Relaxed structures from a DFT study of CH4 adsorbed on Al/Co-terminated CoAl(110)

They can include metastable forms and reference structures, such as a clean host or a free molecule. Learned potentials proposed many of the starting structures, and made any amorphous part.

A slab (Al32CCo32H4), relaxed in rev-vdW-DF2 with the first 32 atoms held:
69
Lattice="9.8332 0 0 -3.2777 9.2708 0 0 0 25" pbc="T T F"
Al 0 0 6
Co 2.458 0 6
Al 4.917 0 6
Co 7.375 0 6
Co -0.819 2.318 6
Al 1.639 2.318 6
Co 4.097 2.318 6
Al 6.555 2.318 6
Al -1.639 4.635 6
Co 0.819 4.635 6
Al 3.278 4.635 6
Co 5.736 4.635 6
Co -2.458 6.953 6
Al 0 6.953 6
Co 2.458 6.953 6
Al 4.917 6.953 6
Co 0.819 1.159 8.007
Al 3.278 1.159 8.007
Co 5.736 1.159 8.007
Al 8.194 1.159 8.007
Al 0 3.477 8.007
Co 2.458 3.477 8.007
Al 4.917 3.477 8.007
Co 7.375 3.477 8.007
Co -0.819 5.794 8.007
Al 1.639 5.794 8.007
Co 4.097 5.794 8.007
Al 6.555 5.794 8.007
Al -1.639 8.112 8.007
Co 0.819 8.112 8.007
Al 3.278 8.112 8.007
Co 5.736 8.112 8.007
Al 0 -0.001 10.018
Co 2.458 0 9.998
Al 4.917 0 10.019
Co 7.375 0 9.999
Co -0.82 2.317 9.998
Al 1.639 2.317 10.018
Co 4.097 2.318 9.999
Al 6.556 2.318 10.019
Al -1.639 4.636 10.019
Co 0.82 4.636 9.998
Al 3.278 4.636 10.019
Co 5.736 4.635 9.999
Co -2.458 6.953 9.999
Al 0 6.953 10.019
Co 2.458 6.953 9.999
Al 4.917 6.953 10.019
Co 0.818 1.157 11.94
Co 5.736 1.159 11.942
Co 2.46 3.478 11.941
Co 7.375 3.477 11.942
Co -0.819 5.794 11.942
Co 4.097 5.794 11.942
Co 0.819 8.112 11.942
Co 5.736 8.112 11.942
Al 3.278 1.158 12.139
Al 8.193 1.159 12.144
Al -0.001 3.476 12.136
Al 4.918 3.477 12.142
Al 1.639 5.796 12.142
Al 6.556 5.794 12.144
Al -1.639 8.111 12.144
Al 3.278 8.112 12.144
H 2.239 3.445 15.231
H 1.169 2.023 15.414
H 0.506 3.675 15.621
C 1.383 3.035 15.783
H 1.617 2.998 16.853

A slab (Al32CCo32H4), relaxed in rev-vdW-DF2 with the first 32 atoms held:
69
Lattice="9.8332 0 0 -3.2777 9.2708 0 0 0 25" pbc="T T F"
Al 0 0 6
Co 2.458 0 6
Al 4.917 0 6
Co 7.375 0 6
Co -0.819 2.318 6
Al 1.639 2.318 6
Co 4.097 2.318 6
Al 6.555 2.318 6
Al -1.639 4.635 6
Co 0.819 4.635 6
Al 3.278 4.635 6
Co 5.736 4.635 6
Co -2.458 6.953 6
Al 0 6.953 6
Co 2.458 6.953 6
Al 4.917 6.953 6
Co 0.819 1.159 8.007
Al 3.278 1.159 8.007
Co 5.736 1.159 8.007
Al 8.194 1.159 8.007
Al 0 3.477 8.007
Co 2.458 3.477 8.007
Al 4.917 3.477 8.007
Co 7.375 3.477 8.007
Co -0.819 5.794 8.007
Al 1.639 5.794 8.007
Co 4.097 5.794 8.007
Al 6.555 5.794 8.007
Al -1.639 8.112 8.007
Co 0.819 8.112 8.007
Al 3.278 8.112 8.007
Co 5.736 8.112 8.007
Al 0 -0.001 10.018
Co 2.458 0 9.999
Al 4.916 0 10.019
Co 7.375 0 9.998
Co -0.819 2.317 9.998
Al 1.639 2.318 10.019
Co 4.097 2.318 9.999
Al 6.555 2.318 10.019
Al -1.639 4.636 10.019
Co 0.82 4.636 9.998
Al 3.278 4.636 10.018
Co 5.736 4.635 9.999
Co -2.458 6.953 9.999
Al 0 6.953 10.019
Co 2.458 6.953 9.999
Al 4.916 6.953 10.019
Co 0.818 1.158 11.94
Co 5.735 1.159 11.942
Co 2.459 3.478 11.94
Co 7.375 3.476 11.941
Co -0.82 5.794 11.942
Co 4.097 5.794 11.942
Co 0.819 8.113 11.942
Co 5.736 8.112 11.942
Al 3.277 1.16 12.142
Al 8.192 1.158 12.14
Al 0 3.478 12.137
Al 4.917 3.477 12.144
Al 1.638 5.795 12.144
Al 6.555 5.794 12.144
Al -1.639 8.111 12.142
Al 3.277 8.112 12.144
H 0.271 1.315 15.335
H 1.155 2.862 15.497
H -0.636 2.844 15.556
C 0.275 2.296 15.828
H 0.309 2.162 16.916

A slab (Al32CCo32H4), relaxed in rev-vdW-DF2 with the first 32 atoms held:
69
Lattice="9.8332 0 0 -3.2777 9.2708 0 0 0 25" pbc="T T F"
Al 0 0 6
Co 2.458 0 6
Al 4.917 0 6
Co 7.375 0 6
Co -0.819 2.318 6
Al 1.639 2.318 6
Co 4.097 2.318 6
Al 6.555 2.318 6
Al -1.639 4.635 6
Co 0.819 4.635 6
Al 3.278 4.635 6
Co 5.736 4.635 6
Co -2.458 6.953 6
Al 0 6.953 6
Co 2.458 6.953 6
Al 4.917 6.953 6
Co 0.819 1.159 8.007
Al 3.278 1.159 8.007
Co 5.736 1.159 8.007
Al 8.194 1.159 8.007
Al 0 3.477 8.007
Co 2.458 3.477 8.007
Al 4.917 3.477 8.007
Co 7.375 3.477 8.007
Co -0.819 5.794 8.007
Al 1.639 5.794 8.007
Co 4.097 5.794 8.007
Al 6.555 5.794 8.007
Al -1.639 8.112 8.007
Co 0.819 8.112 8.007
Al 3.278 8.112 8.007
Co 5.736 8.112 8.007
Al 0 0 10.019
Co 2.459 0.001 9.998
Al 4.917 0 10.019
Co 7.375 0 9.999
Co -0.819 2.318 9.998
Al 1.639 2.318 10.018
Co 4.097 2.317 9.999
Al 6.555 2.318 10.019
Al -1.639 4.635 10.019
Co 0.819 4.636 9.999
Al 3.278 4.635 10.019
Co 5.736 4.635 9.998
Co -2.459 6.953 9.998
Al 0 6.953 10.019
Co 2.458 6.953 9.999
Al 4.916 6.952 10.019
Co 0.821 1.161 11.94
Co 5.736 1.159 11.942
Co 2.458 3.476 11.942
Co 7.375 3.476 11.942
Co -0.82 5.795 11.942
Co 4.097 5.794 11.942
Co 0.819 8.112 11.942
Co 5.735 8.111 11.942
Al 3.279 1.159 12.144
Al 8.195 1.16 12.138
Al 0 3.478 12.144
Al 4.916 3.476 12.144
Al 1.639 5.794 12.144
Al 6.555 5.792 12.141
Al -1.637 8.113 12.136
Al 3.276 8.111 12.141
H 5.835 8.045 15.142
H 0.31 0.202 15.456
H -2.305 7.824 15.683
C 6.632 8.451 15.779
H 6.301 8.458 16.825

A slab (Al32CCo32H4), relaxed in rev-vdW-DF2 with the first 32 atoms held:
69
Lattice="9.8332 0 0 -3.2777 9.2708 0 0 0 25" pbc="T T F"
Al 0 0 6
Co 2.458 0 6
Al 4.917 0 6
Co 7.375 0 6
Co -0.819 2.318 6
Al 1.639 2.318 6
Co 4.097 2.318 6
Al 6.555 2.318 6
Al -1.639 4.635 6
Co 0.819 4.635 6
Al 3.278 4.635 6
Co 5.736 4.635 6
Co -2.458 6.953 6
Al 0 6.953 6
Co 2.458 6.953 6
Al 4.917 6.953 6
Co 0.819 1.159 8.007
Al 3.278 1.159 8.007
Co 5.736 1.159 8.007
Al 8.194 1.159 8.007
Al 0 3.477 8.007
Co 2.458 3.477 8.007
Al 4.917 3.477 8.007
Co 7.375 3.477 8.007
Co -0.819 5.794 8.007
Al 1.639 5.794 8.007
Co 4.097 5.794 8.007
Al 6.555 5.794 8.007
Al -1.639 8.112 8.007
Co 0.819 8.112 8.007
Al 3.278 8.112 8.007
Co 5.736 8.112 8.007
Al 0 0 10.019
Co 2.458 0 9.999
Al 4.916 0 10.018
Co 7.375 0.001 9.998
Co -0.819 2.318 9.999
Al 1.639 2.318 10.019
Co 4.097 2.318 9.998
Al 6.556 2.318 10.018
Al -1.639 4.635 10.019
Co 0.82 4.635 9.999
Al 3.278 4.635 10.019
Co 5.736 4.636 9.999
Co -2.458 6.953 9.999
Al -0.001 6.952 10.018
Co 2.458 6.953 9.998
Al 4.917 6.953 10.019
Co 0.82 1.159 11.942
Co 5.738 1.161 11.94
Co 2.458 3.476 11.942
Co 7.375 3.476 11.942
Co -0.819 5.794 11.942
Co 4.097 5.795 11.942
Co 0.818 8.11 11.94
Co 5.736 8.112 11.942
Al 3.278 1.159 12.14
Al 8.195 1.159 12.143
Al 0 3.477 12.144
Al 4.916 3.477 12.143
Al 1.639 5.793 12.143
Al 6.556 5.794 12.144
Al -1.64 8.112 12.143
Al 3.279 8.112 12.136
H 1.362 8.255 15.339
H 5.717 0.411 15.4
H 3.124 8.036 15.578
C 2.262 8.677 15.804
H 2.125 8.734 16.891

A slab (Al32CCo32H4), relaxed in rev-vdW-DF2 with the first 32 atoms held:
69
Lattice="9.8332 0 0 -3.2777 9.2708 0 0 0 25" pbc="T T F"
Al 0 0 6
Co 2.458 0 6
Al 4.917 0 6
Co 7.375 0 6
Co -0.819 2.318 6
Al 1.639 2.318 6
Co 4.097 2.318 6
Al 6.555 2.318 6
Al -1.639 4.635 6
Co 0.819 4.635 6
Al 3.278 4.635 6
Co 5.736 4.635 6
Co -2.458 6.953 6
Al 0 6.953 6
Co 2.458 6.953 6
Al 4.917 6.953 6
Co 0.819 1.159 8.007
Al 3.278 1.159 8.007
Co 5.736 1.159 8.007
Al 8.194 1.159 8.007
Al 0 3.477 8.007
Co 2.458 3.477 8.007
Al 4.917 3.477 8.007
Co 7.375 3.477 8.007
Co -0.819 5.794 8.007
Al 1.639 5.794 8.007
Co 4.097 5.794 8.007
Al 6.555 5.794 8.007
Al -1.639 8.112 8.007
Co 0.819 8.112 8.007
Al 3.278 8.112 8.007
Co 5.736 8.112 8.007
Al 0 -0.001 10.018
Co 2.458 0 9.998
Al 4.917 0 10.019
Co 7.375 0 9.999
Co -0.819 2.317 9.998
Al 1.639 2.318 10.018
Co 4.097 2.318 9.998
Al 6.555 2.318 10.019
Al -1.639 4.636 10.019
Co 0.82 4.636 9.998
Al 3.278 4.636 10.018
Co 5.736 4.635 9.999
Co -2.458 6.953 9.999
Al 0 6.953 10.019
Co 2.458 6.953 9.999
Al 4.917 6.953 10.019
Co 0.818 1.157 11.94
Co 5.735 1.159 11.942
Co 2.46 3.479 11.94
Co 7.376 3.477 11.942
Co -0.82 5.794 11.942
Co 4.097 5.794 11.942
Co 0.819 8.113 11.942
Co 5.736 8.112 11.942
Al 3.278 1.159 12.139
Al 8.193 1.159 12.142
Al 0 3.478 12.136
Al 4.918 3.477 12.144
Al 1.638 5.795 12.144
Al 6.555 5.794 12.144
Al -1.639 8.111 12.143
Al 3.278 8.112 12.144
H 0.85 1.471 15.307
H 1.825 2.97 15.367
H 0.054 3.043 15.627
C 0.961 2.448 15.796
H 1.11 2.307 16.873
